Relaxed crystal structures

Zr12Sn2RuTaO32 (I-42m), relaxed in r2SCAN:
{"group": "I-42m", "cell": {"a": 10.26, "c": 10.244}, "sites": [["Ru", "2a", 0, 0, 0], ["Ta", "2b", 0, 0, 0.5], ["Sn", "4c", 0, 0.5, 0], ["Zr", "8i", 0.2471, 0.2471, -0.0005], ["Zr", "16j", 0.005, 0.2503, 0.2475], ["O", "8i", 0.116, 0.116, 0.1157], ["O", "8i", 0.1053, 0.1053, 0.609], ["O", "16j", 0.613, 0.1085, 0.1122], ["O", "8i", 0.8552, 0.8552, 0.8525], ["O", "8i", 0.8561, 0.8561, 0.3606], ["O", "16j", 0.3595, 0.8527, 0.8573]]}

Zr12Sn3TcO32 (Fmm2), relaxed in r2SCAN:
{"group": "Fmm2", "cell": {"a": 14.787, "b": 14.023, "c": 10.603}, "sites": [["Tc", "4a", 0, 0, 0.0373], ["Sn", "4a", 0, 0, 0.5223], ["Sn", "8b", 0.25, 0.25, 0.0247], ["Zr", "8d", 0.2507, 0, -0.0076], ["Zr", "8c", 0, 0.2458, 0.9937], ["Zr", "16e", 0.126, 0.1264, 0.2526], ["Zr", "16e", 0.125, 0.1237, 0.7504], ["O", "8d", 0.1296, 0, 0.0902], ["O", "8c", 0, 0.107, 0.9144], ["O", "8d", 0.1514, 0, 0.8391], ["O", "8c", 0, 0.1172, 0.16], ["O", "8d", 0.1269, 0, 0.5943], ["O", "8c", 0, 0.1141, 0.4084], ["O", "8d", 0.1446, 0, 0.3404], ["O", "8c", 0, 0.119, 0.6609], ["O", "16e", 0.3778, 0.2517, 0.0958], ["O", "16e", 0.2467, 0.3612, 0.9055], ["O", "16e", 0.3977, 0.252, 0.842], ["O", "16e", 0.2495, 0.37, 0.1568]]}

Zr3SnO8 (Cmm2), relaxed in r2SCAN:
{"group": "Cmm2", "cell": {"a": 7.048, "b": 7.364, "c": 5.272}, "sites": [["Zr", "2a", 0, 0, 0], ["Zr", "4c", 0.25, 0.25, 0.487], ["Sn", "2b", 0, 0.5, 0.9469], ["O", "4d", 0.2523, 0, 0.6796], ["O", "4d", 0.2762, 0, 0.1811], ["O", "4e", 0, 0.207, 0.3035], ["O", "4e", 0, 0.2485, 0.7971]]}

Zr12Sn2TcSiO32 (Fmm2), relaxed in r2SCAN:
{"group": "Fmm2", "cell": {"a": 14.784, "b": 14.028, "c": 10.307}, "sites": [["Tc", "4a", 0, 0, 0.0345], ["Si", "4a", 0, 0, 0.5104], ["Sn", "8b", 0.25, 0.25, 0.011], ["Zr", "8d", 0.2516, 0, 0.9913], ["Zr", "8c", 0, 0.2531, 0.9997], ["Zr", "16e", 0.1313, 0.1242, 0.2466], ["Zr", "16e", 0.1205, 0.1257, 0.7522], ["O", "8d", 0.1271, 0, 0.0928], ["O", "8c", 0, 0.1065, 0.9067], ["O", "8d", 0.1505, 0, 0.843], ["O", "8c", 0, 0.12, 0.1596], ["O", "8d", 0.094, 0, 0.6014], ["O", "8c", 0, 0.0985, 0.4219], ["O", "8d", 0.1499, 0, 0.3439], ["O", "8c", 0, 0.1565, 0.6629], ["O", "16e", 0.3675, 0.258, 0.103], ["O", "16e", 0.2515, 0.3579, 0.8872], ["O", "16e", 0.399, 0.2451, 0.8513], ["O", "16e", 0.2414, 0.3873, 0.1399]]}

Zr12Sn2RuO28(PO4) (I-42m), relaxed in r2SCAN:
{"group": "I-42m", "cell": {"a": 10.251, "c": 10.234}, "sites": [["Ru", "2a", 0, 0, 0], ["P", "2b", 0, 0, 0.5], ["Sn", "4c", 0, 0.5, 0], ["Zr", "8i", 0.2458, 0.2458, -0.0064], ["Zr", "16j", 0.0105, 0.2516, 0.2462], ["O", "8i", 0.1192, 0.1192, 0.1079], ["O", "8i", 0.0877, 0.0877, 0.5891], ["O", "16j", 0.6161, 0.1022, 0.1147], ["O", "8i", 0.8601, 0.8601, 0.8432], ["O", "8i", 0.8423, 0.8423, 0.3458], ["O", "16j", 0.3641, 0.8446, 0.8617]]}

Zr12Sn2RuO28(AsO4) (I-42m), relaxed in r2SCAN:
{"group": "I-42m", "cell": {"a": 10.26, "c": 10.244}, "sites": [["Ru", "2a", 0, 0, 0], ["As", "2b", 0, 0, 0.5], ["Sn", "4c", 0, 0.5, 0], ["Zr", "8i", 0.246, 0.246, -0.005], ["Zr", "16j", 0.0093, 0.2515, 0.2463], ["O", "8i", 0.1182, 0.1182, 0.11], ["O", "8i", 0.0958, 0.0958, 0.5978], ["O", "16j", 0.6151, 0.1041, 0.1138], ["O", "8i", 0.8585, 0.8585, 0.846], ["O", "8i", 0.8461, 0.8461, 0.3497], ["O", "16j", 0.3625, 0.8472, 0.8601]]}

Zr12Sn2TaMoO32 (Fmm2), relaxed in r2SCAN:
{"group": "Fmm2", "cell": {"a": 14.771, "b": 14.048, "c": 10.617}, "sites": [["Mo", "4a", 0, 0, 0.0389], ["Ta", "4a", 0, 0, 0.5217], ["Sn", "8b", 0.25, 0.25, 0.0236], ["Zr", "8d", 0.2503, 0, 0.9926], ["Zr", "8c", 0, 0.2433, 0.9942], ["Zr", "16e", 0.1288, 0.1246, 0.2484], ["Zr", "16e", 0.1228, 0.1259, 0.7548], ["O", "8d", 0.1345, 0, 0.0956], ["O", "8c", 0, 0.1128, 0.91], ["O", "8d", 0.1498, 0, 0.8396], ["O", "8c", 0, 0.1215, 0.1633], ["O", "8d", 0.1223, 0, 0.5921], ["O", "8c", 0, 0.1092, 0.4175], ["O", "8d", 0.1427, 0, 0.3426], ["O", "8c", 0, 0.1172, 0.6623], ["O", "16e", 0.3776, 0.2523, 0.0956], ["O", "16e", 0.2495, 0.3617, 0.9053], ["O", "16e", 0.3968, 0.2478, 0.8424], ["O", "16e", 0.2467, 0.3696, 0.1565]]}

AlZr12Sn2RuO32 (Fmm2), relaxed in r2SCAN:
{"group": "Fmm2", "cell": {"a": 14.717, "b": 14.004, "c": 10.411}, "sites": [["Ru", "4a", 0, 0, 0.0338], ["Al", "4a", 0, 0, 0.5109], ["Sn", "8b", 0.25, 0.25, 0.0165], ["Zr", "8d", 0.2564, 0, 0.9929], ["Zr", "8c", 0, 0.2586, 0.9981], ["Zr", "16e", 0.1271, 0.1271, 0.2514], ["Zr", "16e", 0.1242, 0.1226, 0.7477], ["O", "8d", 0.1258, 0, 0.0855], ["O", "8c", 0, 0.1008, 0.9126], ["O", "8d", 0.1539, 0, 0.8396], ["O", "8c", 0, 0.1156, 0.1598], ["O", "8d", 0.1098, 0, 0.5937], ["O", "8c", 0, 0.1069, 0.4129], ["O", "8d", 0.1473, 0, 0.3387], ["O", "8c", 0, 0.1411, 0.66], ["O", "16e", 0.3722, 0.2549, 0.1004], ["O", "16e", 0.2459, 0.3594, 0.8953], ["O", "16e", 0.3991, 0.2519, 0.8474], ["O", "16e", 0.2472, 0.3812, 0.1457]]}

Zr12Sn2WTcO32 (Fmm2), relaxed in r2SCAN:
{"group": "Fmm2", "cell": {"a": 14.288, "b": 14.788, "c": 10.194}, "sites": [["Zr", "8c", 0, 0.2463, 0], ["Zr", "8d", 0.2419, 0, 0.0022], ["Zr", "16e", 0.1218, 0.129, 0.2507], ["Zr", "16e", 0.1268, 0.1215, 0.7514], ["Sn", "8b", 0.25, 0.25, 0.0085], ["W", "4a", 0, 0, 0.501], ["Tc", "4a", 0, 0, 0.0093], ["O", "8c", 0, 0.0972, 0.6219], ["O", "8c", 0, 0.1242, 0.1253], ["O", "8c", 0, 0.1435, 0.3728], ["O", "8c", 0, 0.1516, 0.8539], ["O", "8d", 0.0991, 0, 0.3798], ["O", "8d", 0.1034, 0, 0.8789], ["O", "8d", 0.1317, 0, 0.1372], ["O", "8d", 0.1476, 0, 0.6343], ["O", "16e", 0.11, 0.2419, 0.6363], ["O", "16e", 0.1446, 0.2489, 0.8811], ["O", "16e", 0.2429, 0.1371, 0.1131], ["O", "16e", 0.2479, 0.0993, 0.357]]}

Zr12Sn2TcSiO32 (Fmm2), relaxed in PBE0:
{"group": "Fmm2", "cell": {"a": 14.737, "b": 13.977, "c": 10.281}, "sites": [["Tc", "4a", 0, 0, 0.0354], ["Si", "4a", 0, 0, 0.5114], ["Sn", "8b", 0.25, 0.25, 0.0104], ["Zr", "8d", 0.2515, 0, 0.9908], ["Zr", "8c", 0, 0.2538, 0.9986], ["Zr", "16e", 0.1318, 0.1239, 0.2458], ["Zr", "16e", 0.1203, 0.1256, 0.7523], ["O", "8d", 0.1273, 0, 0.0928], ["O", "8c", 0, 0.107, 0.9075], ["O", "8d", 0.1503, 0, 0.8431], ["O", "8c", 0, 0.1182, 0.1606], ["O", "8d", 0.094, 0, 0.6026], ["O", "8c", 0, 0.0988, 0.4233], ["O", "8d", 0.1498, 0, 0.344], ["O", "8c", 0, 0.1566, 0.663], ["O", "16e", 0.3676, 0.2584, 0.1022], ["O", "16e", 0.2516, 0.3581, 0.8872], ["O", "16e", 0.3988, 0.2448, 0.8505], ["O", "16e", 0.2412, 0.3873, 0.1397]]}

Zr12Sn2TcSiO32 (P1), relaxed in r2SCAN:
{"group": "P1", "cell": {"a": 10.167, "b": 10.237, "c": 8.482, "alpha": 59.82, "beta": 55.2, "gamma": 92.32}, "sites": [["Zr", "1a", 0, 0, 0], ["Zr", "1a", 0.4937, 0.0045, 0.0055], ["Zr", "1a", 0.0033, 0.4939, 0.0051], ["Zr", "1a", 0.4986, 0.4965, -0.01], ["Zr", "1a", 0.318, 0.0488, 0.4375], ["Zr", "1a", 0.8083, 0.0506, 0.4401], ["Zr", "1a", 0.3233, 0.5528, 0.423], ["Zr", "1a", 0.8207, 0.5564, 0.4285], ["Zr", "1a", 0.0353, 0.25, 0.4882], ["Zr", "1a", 0.5276, 0.2565, 0.501], ["Zr", "1a", 0.0327, 0.7454, 0.5034], ["Zr", "1a", 0.5387, 0.7463, 0.4943], ["Si", "1a", 0.2863, 0.2971, 0.9114], ["Tc", "1a", 0.8121, 0.8152, 0.89], ["Sn", "1a", 0.8089, 0.3096, 0.9033], ["Sn", "1a", 0.3061, 0.8104, 0.9059], ["O", "1a", 0.0832, 0.1423, 0.0847], ["O", "1a", 0.5709, 0.1292, 0.0931], ["O", "1a", 0.0755, 0.6252, 0.0914], ["O", "1a", 0.5804, 0.6282, 0.0885], ["O", "1a", 0.4663, 0.2837, 0.2914], ["O", "1a", 0.9562, 0.2775, 0.3063], ["O", "1a", 0.4666, 0.7784, 0.2994], ["O", "1a", 0.9824, 0.7877, 0.2822], ["O", "1a", 0.2588, 0.018, 0.7703], ["O", "1a", 0.752, 0.0139, 0.7857], ["O", "1a", 0.2599, 0.4892, 0.8066], ["O", "1a", 0.7645, 0.5185, 0.7737], ["O", "1a", 0.3635, 0.3648, 0.6132], ["O", "1a", 0.8748, 0.3679, 0.5881], ["O", "1a", 0.3734, 0.8635, 0.5918], ["O", "1a", 0.874, 0.8696, 0.588], ["O", "1a", 0.4297, 0.2014, 0.8502], ["O", "1a", 0.9698, 0.2002, 0.8146], ["O", "1a", 0.4783, 0.7114, 0.8109], ["O", "1a", 0.9518, 0.6881, 0.839], ["O", "1a", 0.2811, 0.2869, 0.1331], ["O", "1a", 0.7793, 0.2733, 0.1808], ["O", "1a", 0.2834, 0.7742, 0.1797], ["O", "1a", 0.7887, 0.7801, 0.1673], ["O", "1a", 0.0566, 0.0252, 0.6703], ["O", "1a", 0.5518, 0.0351, 0.6853], ["O", "1a", 0.0633, 0.5242, 0.6814], ["O", "1a", 0.5737, 0.5398, 0.6642], ["O", "1a", 0.2543, 0.4493, 0.31], ["O", "1a", 0.7484, 0.4441, 0.3309], ["O", "1a", 0.2473, 0.9424, 0.3338], ["O", "1a", 0.7548, 0.9539, 0.3133]]}

Zr12Sn2TcSiO32 (C2), relaxed in r2SCAN:
{"group": "I2", "cell": {"a": 10.181, "b": 10.35, "c": 10.172, "beta": 92.71}, "sites": [["Tc", "2a", 0, 0.0288, 0], ["Sn", "2a", 0, 0.5043, 0], ["Si", "2b", 0.5, 0.0104, 0], ["Sn", "2b", 0.5, 0.5249, 0], ["Zr", "4c", 0.2566, 0.9993, 0.7533], ["Zr", "4c", 0.2487, 0.994, 0.244], ["Zr", "4c", 0.2579, 0.254, -0.0038], ["Zr", "4c", 0.0035, 0.2487, 0.2501], ["Zr", "4c", 0.2418, 0.7461, 0.0091], ["Zr", "4c", -0.009, 0.7544, 0.2493], ["O", "4c", 0.1102, 0.0919, 0.8598], ["O", "4c", 0.1014, 0.8989, 0.1047], ["O", "4c", 0.1614, 0.8468, 0.8533], ["O", "4c", 0.1354, 0.1454, 0.1192], ["O", "4c", 0.1207, 0.603, 0.8912], ["O", "4c", 0.1157, 0.394, 0.1121], ["O", "4c", 0.1401, 0.3488, 0.8535], ["O", "4c", 0.1325, 0.646, 0.1505], ["O", "4c", 0.6001, 0.099, 0.9089], ["O", "4c", 0.5909, 0.9213, 0.105], ["O", "4c", 0.6534, 0.8447, 0.8508], ["O", "4c", 0.6535, 0.1611, 0.1549], ["O", "4c", 0.6227, 0.5972, 0.8696], ["O", "4c", 0.6123, 0.4013, 0.1078], ["O", "4c", 0.645, 0.3459, 0.8495], ["O", "4c", 0.6244, 0.6608, 0.1172]]}
